Relaxed structures: I4/mmm In(101) on P63/mmc Ru2B3(10-12)

8 cells of In(101) on 2 of Ru2B3(10-12), with [10-1] along [1-210]; the film is strained by +3.7% and +0.9% in the plane and −3.7% along its normal. The learned potential PET-MAD placed the film on the substrate, for up to three pairs of terminations. DFT then relaxed up to 6 Å on each side of the interface, with the rest of the substrate held and the rest of the film rigid, and the same atoms of each slab alone.

The interface (B60In40Ru40), relaxed in r2SCAN+rVV10:
140
Lattice="5.814 0 0 0 13.7178 0 0 0 38.4" pbc="T T F"
Ru 2.906 11.203 7.613
Ru 5.813 11.203 7.613
B 1.451 12.821 7.71
B 4.358 12.821 7.71
B 1.456 3.016 8.062
B 4.363 3.016 8.062
Ru 0.002 4.475 8.338
Ru 2.909 4.475 8.338
B 0 9.169 8.354
B 2.907 9.169 8.354
B 1.454 10.075 8.671
B 4.361 10.075 8.671
Ru 1.457 0.858 8.76
Ru 4.364 0.858 8.76
B 0.002 2.412 8.835
B 2.909 2.412 8.835
B 0.005 6.465 9.145
B 2.912 6.465 9.145
Ru 1.454 8.061 9.484
Ru 4.361 8.061 9.484
Ru 1.452 12.003 9.829
Ru 4.359 12.003 9.829
B 0 13.646 10.055
B 2.907 13.646 10.055
B 0 3.826 10.275
B 2.907 3.826 10.275
Ru 1.455 5.465 10.557
Ru 4.362 5.465 10.557
B 1.453 9.962 10.568
B 4.36 9.962 10.568
Ru 0.001 1.826 11.103
Ru 2.908 1.826 11.103
B 2.906 10.99 11.069
B 5.813 10.99 11.069
B 1.454 3.426 11.336
B 4.361 3.426 11.336
B 1.455 7.371 11.572
B 4.362 7.371 11.572
Ru 0 8.972 11.869
Ru 2.907 8.972 11.869
Ru 0 12.913 12.118
Ru 2.907 12.913 12.118
B 1.454 0.825 12.376
B 4.361 0.825 12.376
B 1.454 4.76 12.618
B 4.361 4.76 12.618
Ru 0 6.364 12.887
Ru 2.907 6.364 12.887
B 0 10.889 12.906
B 2.907 10.889 12.906
Ru 1.454 2.733 13.418
Ru 4.361 2.733 13.418
B 1.454 11.927 13.399
B 4.361 11.927 13.399
B 2.908 4.339 13.691
B 5.813 4.338 13.693
B 2.909 8.279 13.935
B 5.81 8.28 13.934
Ru 1.454 9.898 14.201
Ru 4.358 9.9 14.205
Ru 1.455 0.12 14.437
Ru 4.357 0.121 14.435
B 2.907 1.733 14.702
B 5.813 1.729 14.701
B 2.909 5.679 14.956
B 5.81 5.676 14.956
Ru 1.451 7.276 15.208
Ru 4.36 7.282 15.221
B 1.454 11.815 15.236
B 4.355 11.817 15.242
B 2.908 12.844 15.741
B 5.811 12.839 15.722
Ru 2.908 3.648 15.761
Ru 5.812 3.648 15.766
B 1.452 5.262 16.012
B 4.36 5.271 16.026
B 1.448 9.188 16.272
B 4.352 9.203 16.281
Ru 0.003 10.807 16.51
Ru 2.897 10.82 16.522
Ru 5.808 1.04 16.769
Ru 2.913 1.057 16.782
B 1.434 2.657 17.12
B 4.379 2.664 17.126
B 1.451 6.627 17.317
B 4.358 6.643 17.357
Ru 0.007 8.202 17.583
Ru 2.886 8.214 17.562
B 5.811 12.733 17.571
B 2.91 12.762 17.625
B 4.361 0.011 17.975
B 1.455 0.053 17.967
Ru 1.46 4.597 18.059
Ru 4.355 4.599 18.072
B 2.903 6.132 18.215
B 5.812 6.094 18.218
B 0.122 10.179 18.551
B 2.771 10.196 18.551
Ru 4.372 11.738 18.845
Ru 1.443 11.787 18.845
In 2.921 2.304 19.299
In 4.258 8.875 19.911
In 0.005 0.369 20.042
In 1.354 7.799 20.041
In 0.029 3.354 20.087
In 2.988 5.181 20.495
In 2.894 12.605 21.052
In 0.103 11.092 21.184
In 3.276 1.516 22.379
In 4.048 7.893 22.702
In 0.807 6.17 22.772
In 0.566 3.008 23.037
In 0.298 13.624 23.117
In 3.618 4.488 23.221
In 1.214 9.247 23.151
In 3.734 11.072 23.384
In 1.721 0.765 25.717
In 4.628 2.48 25.717
In 1.721 4.195 25.717
In 4.628 5.91 25.717
In 1.721 7.624 25.717
In 4.628 9.339 25.717
In 1.721 11.054 25.717
In 4.628 12.768 25.717
In 5.611 0.755 28.253
In 2.704 2.47 28.253
In 5.611 4.185 28.253
In 2.704 5.9 28.253
In 5.611 7.614 28.253
In 2.704 9.329 28.253
In 5.611 11.044 28.253
In 2.704 12.758 28.253
In 3.679 0.759 30.895
In 0.772 2.474 30.895
In 3.679 4.188 30.895
In 0.772 5.903 30.895
In 3.679 7.618 30.895
In 0.772 9.333 30.895
In 3.679 11.047 30.895
In 0.772 12.762 30.895

The strained slab of I4/mmm In(101) alone (In40), relaxed in r2SCAN+rVV10:
40
Lattice="5.814 0 0 0 13.7178 0 0 0 24" pbc="T T F"
In 5.576 0.801 6.795
In 2.669 2.517 6.796
In 5.578 4.23 6.795
In 2.672 5.946 6.796
In 5.577 7.661 6.794
In 2.669 9.376 6.795
In 5.577 11.091 6.794
In 2.67 12.805 6.798
In 3.632 0.791 9.463
In 0.726 2.504 9.463
In 3.635 4.22 9.462
In 0.729 5.934 9.462
In 3.636 7.65 9.463
In 0.728 9.363 9.462
In 3.633 11.078 9.462
In 0.724 12.792 9.463
In 1.646 0.796 11.995
In 4.553 2.51 11.995
In 1.646 4.225 11.995
In 4.553 5.94 11.995
In 1.646 7.655 11.995
In 4.553 9.369 11.995
In 1.646 11.084 11.995
In 4.553 12.799 11.995
In 5.536 0.786 14.532
In 2.629 2.5 14.532
In 5.536 4.215 14.532
In 2.629 5.93 14.532
In 5.536 7.645 14.532
In 2.629 9.359 14.532
In 5.536 11.074 14.532
In 2.629 12.789 14.532
In 3.604 0.789 17.173
In 0.697 2.504 17.173
In 3.604 4.219 17.173
In 0.697 5.933 17.173
In 3.604 7.648 17.173
In 0.697 9.363 17.173
In 3.604 11.078 17.173
In 0.697 12.792 17.173

The interface (B60In40Ru40), relaxed in r2SCAN+rVV10:
140
Lattice="5.814 0 0 0 13.7178 0 0 0 38.4" pbc="T T F"
B 1.455 3.064 7.687
B 4.362 3.064 7.687
Ru 0.001 4.537 7.936
Ru 2.908 4.537 7.936
B 0.001 9.296 8.114
B 2.908 9.296 8.114
B 1.453 10.103 8.257
B 4.36 10.103 8.257
Ru 1.454 0.979 8.46
Ru 4.361 0.979 8.46
B 0.002 2.499 8.475
B 2.909 2.499 8.475
B 0.006 6.49 8.755
B 2.913 6.49 8.755
Ru 1.456 8.044 9.111
Ru 4.363 8.044 9.111
Ru 1.456 11.953 9.375
Ru 4.363 11.953 9.375
B 0.002 13.524 9.48
B 2.909 13.524 9.48
B 0 3.847 9.877
B 2.907 3.847 9.877
B 1.455 9.973 10.139
B 4.362 9.973 10.139
Ru 1.455 5.47 10.156
Ru 4.362 5.47 10.156
B 0.001 11.009 10.644
B 2.908 11.009 10.644
Ru 0 1.817 10.67
Ru 2.907 1.817 10.67
B 1.454 3.428 10.924
B 4.361 3.428 10.924
B 1.455 7.383 11.158
B 4.362 7.383 11.158
Ru 0.001 8.981 11.458
Ru 2.908 8.981 11.458
Ru 0 12.919 11.696
Ru 2.907 12.919 11.696
B 1.453 0.806 11.945
B 4.36 0.806 11.945
B 1.453 4.762 12.203
B 4.36 4.762 12.203
Ru 0 6.366 12.472
Ru 2.907 6.366 12.472
B 0 10.895 12.482
B 2.907 10.895 12.482
Ru 1.454 2.733 12.995
Ru 4.361 2.733 12.995
B 1.454 11.927 12.976
B 4.361 11.927 12.976
B 0 4.338 13.264
B 2.907 4.338 13.264
B 0 8.286 13.51
B 2.907 8.286 13.51
Ru 1.453 9.899 13.778
Ru 4.361 9.899 13.778
Ru 1.452 0.116 14.03
Ru 4.36 0.116 14.029
B 2.906 1.722 14.289
B 5.813 1.721 14.284
B 2.907 5.677 14.538
B 5.813 5.674 14.538
Ru 1.453 7.272 14.783
Ru 4.36 7.272 14.784
B 1.454 11.811 14.822
B 4.357 11.812 14.821
Ru 0 3.649 15.337
Ru 2.907 3.654 15.331
B 2.906 12.834 15.334
B 5.812 12.824 15.327
B 1.461 5.277 15.62
B 4.353 5.277 15.623
B 1.442 9.194 15.831
B 4.368 9.193 15.832
Ru 2.906 10.813 16.093
Ru 5.812 10.809 16.091
Ru 2.905 1.01 16.35
Ru 5.81 1.008 16.351
B 1.509 2.659 16.621
B 4.299 2.658 16.625
B 1.45 6.656 16.916
B 4.364 6.655 16.921
Ru 0.001 8.219 17.128
Ru 2.906 8.229 17.092
B 2.904 12.718 17.221
B 5.811 12.712 17.199
B 5.81 2.968 17.584
B 1.476 0.008 17.72
B 4.331 0.004 17.723
Ru 1.463 4.646 17.695
Ru 4.346 4.645 17.703
B 5.813 6.206 17.906
B 2.906 6.253 17.875
B 0.016 10.073 18.131
B 2.893 10.113 18.119
Ru 1.437 11.659 18.445
Ru 4.372 11.661 18.449
Ru 1.417 1.917 18.627
Ru 4.388 1.915 18.641
B 2.9 3.322 18.783
In 3.04 8.436 19.898
In 0.119 7.43 20.009
In 0.006 13.671 20.036
In 5.767 3.777 20.253
In 2.863 5.362 20.277
In 5.787 10.457 20.614
In 2.877 11.872 20.761
In 2.873 1.578 20.928
In 0.275 5.216 22.83
In 0.172 1.711 22.948
In 3.205 6.762 22.982
In 0.256 8.416 23.017
In 3.063 9.89 22.996
In 3.111 3.559 23.103
In 0.223 12.147 23.06
In 3.196 13.503 23.246
In 4.164 1.61 25.643
In 1.257 3.324 25.643
In 4.164 5.039 25.643
In 1.257 6.754 25.643
In 4.164 8.469 25.643
In 1.257 10.183 25.643
In 4.164 11.898 25.643
In 1.257 13.613 25.643
In 2.24 1.6 28.18
In 5.147 3.314 28.18
In 2.24 5.029 28.18
In 5.147 6.744 28.18
In 2.24 8.459 28.18
In 5.147 10.173 28.18
In 2.24 11.888 28.18
In 5.147 13.603 28.18
In 0.308 1.603 30.821
In 3.215 3.318 30.821
In 0.308 5.033 30.821
In 3.215 6.747 30.821
In 0.308 8.462 30.821
In 3.215 10.177 30.821
In 0.308 11.892 30.821
In 3.215 13.606 30.821

The interface (B60In40Ru40), relaxed in r2SCAN+rVV10:
140
Lattice="5.814 0 0 0 13.7178 0 0 0 38.4" pbc="T T F"
B 1.454 5.777 7.644
B 4.361 5.777 7.644
Ru 0.001 7.178 7.787
Ru 2.908 7.178 7.787
Ru 2.906 11.227 8.028
Ru 5.813 11.227 8.028
B 1.446 12.819 8.132
B 4.353 12.819 8.132
B 1.455 2.902 8.475
B 4.362 2.902 8.475
B 0 9.13 8.641
B 2.906 9.13 8.641
Ru 0.002 4.451 8.661
Ru 2.909 4.451 8.661
B 1.453 10.099 9.128
B 4.36 10.099 9.128
Ru 1.457 0.86 9.203
Ru 4.364 0.86 9.203
B 0.003 2.415 9.338
B 2.91 2.415 9.338
B 0.002 6.45 9.674
B 2.909 6.45 9.674
Ru 1.454 8.098 10.007
Ru 4.361 8.098 10.007
Ru 1.452 12.01 10.258
Ru 4.359 12.01 10.258
B 0 13.65 10.497
B 2.907 13.65 10.497
B 0 3.828 10.705
B 2.906 3.828 10.705
Ru 1.454 5.441 11.005
Ru 4.361 5.441 11.005
B 1.453 9.982 11.008
B 4.36 9.982 11.008
B 2.906 11.003 11.513
B 5.813 11.003 11.513
Ru 0.001 1.827 11.55
Ru 2.908 1.827 11.55
B 1.454 3.42 11.787
B 4.361 3.42 11.787
B 1.455 7.356 12.042
B 4.362 7.356 12.042
Ru 0 8.978 12.316
Ru 2.907 8.978 12.316
Ru 2.906 12.915 12.562
Ru 5.813 12.915 12.562
B 1.454 0.811 12.823
B 4.361 0.811 12.823
B 1.454 4.76 13.069
B 4.361 4.76 13.069
Ru 0 6.364 13.338
Ru 2.907 6.364 13.338
B 0 10.889 13.357
B 2.907 10.889 13.357
Ru 1.454 2.735 13.864
Ru 4.36 2.733 13.863
B 1.453 11.915 13.858
B 4.36 11.915 13.859
B 0 4.338 14.135
B 2.907 4.339 14.134
B 2.909 8.288 14.38
B 5.813 8.288 14.38
Ru 1.454 9.889 14.643
Ru 4.36 9.89 14.646
Ru 1.453 0.112 14.884
Ru 4.359 0.112 14.888
B 2.907 1.722 15.149
B 5.812 1.725 15.146
B 0.002 5.677 15.397
B 2.906 5.679 15.398
Ru 1.454 7.271 15.649
Ru 4.361 7.272 15.654
B 1.456 11.801 15.713
B 4.357 11.799 15.714
Ru 0.002 3.652 16.193
Ru 2.905 3.654 16.189
B 2.904 12.833 16.21
B 5.813 12.829 16.197
B 1.452 5.26 16.465
B 4.363 5.253 16.455
B 1.457 9.219 16.745
B 4.357 9.217 16.772
Ru 0.008 10.825 16.984
Ru 2.901 10.836 16.994
Ru 0.004 1.059 17.184
Ru 2.897 1.06 17.192
B 1.441 2.634 17.527
B 4.365 2.638 17.515
B 1.458 6.588 17.778
B 4.358 6.58 17.76
Ru 0.001 8.108 17.962
Ru 2.91 8.13 17.957
B 0.052 12.795 18.02
B 2.865 12.809 18.062
B 4.363 0.003 18.377
Ru 1.466 4.555 18.518
Ru 4.354 4.559 18.509
B 1.448 13.67 18.518
B 0.001 6.071 18.645
B 2.91 6.102 18.663
In 4.398 11.374 19.342
In 1.443 9.934 19.428
In 2.909 2.375 19.704
In 5.775 1.513 19.985
In 4.424 8.294 20.286
In 1.718 12.626 20.728
In 5.762 4.469 20.939
In 2.804 5.455 20.981
In 4.023 10.79 22.246
In 3.425 0.82 22.334
In 1.146 9.945 22.601
In 0.375 6.82 22.793
In 3.327 7.705 23.04
In 0.54 2.33 23.076
In 0.09 12.95 23.188
In 3.41 3.761 23.272
In 1.355 0.353 25.661
In 4.262 2.068 25.661
In 1.355 3.783 25.661
In 4.262 5.497 25.661
In 1.355 7.212 25.661
In 4.262 8.927 25.661
In 1.355 10.642 25.661
In 4.262 12.356 25.661
In 5.246 0.343 28.197
In 2.339 2.058 28.197
In 5.246 3.773 28.197
In 2.339 5.487 28.197
In 5.246 7.202 28.197
In 2.339 8.917 28.197
In 5.246 10.632 28.197
In 2.339 12.346 28.197
In 3.314 0.347 30.839
In 0.407 2.062 30.839
In 3.314 3.776 30.839
In 0.407 5.491 30.839
In 3.314 7.206 30.839
In 0.407 8.921 30.839
In 3.314 10.635 30.839
In 0.407 12.35 30.839
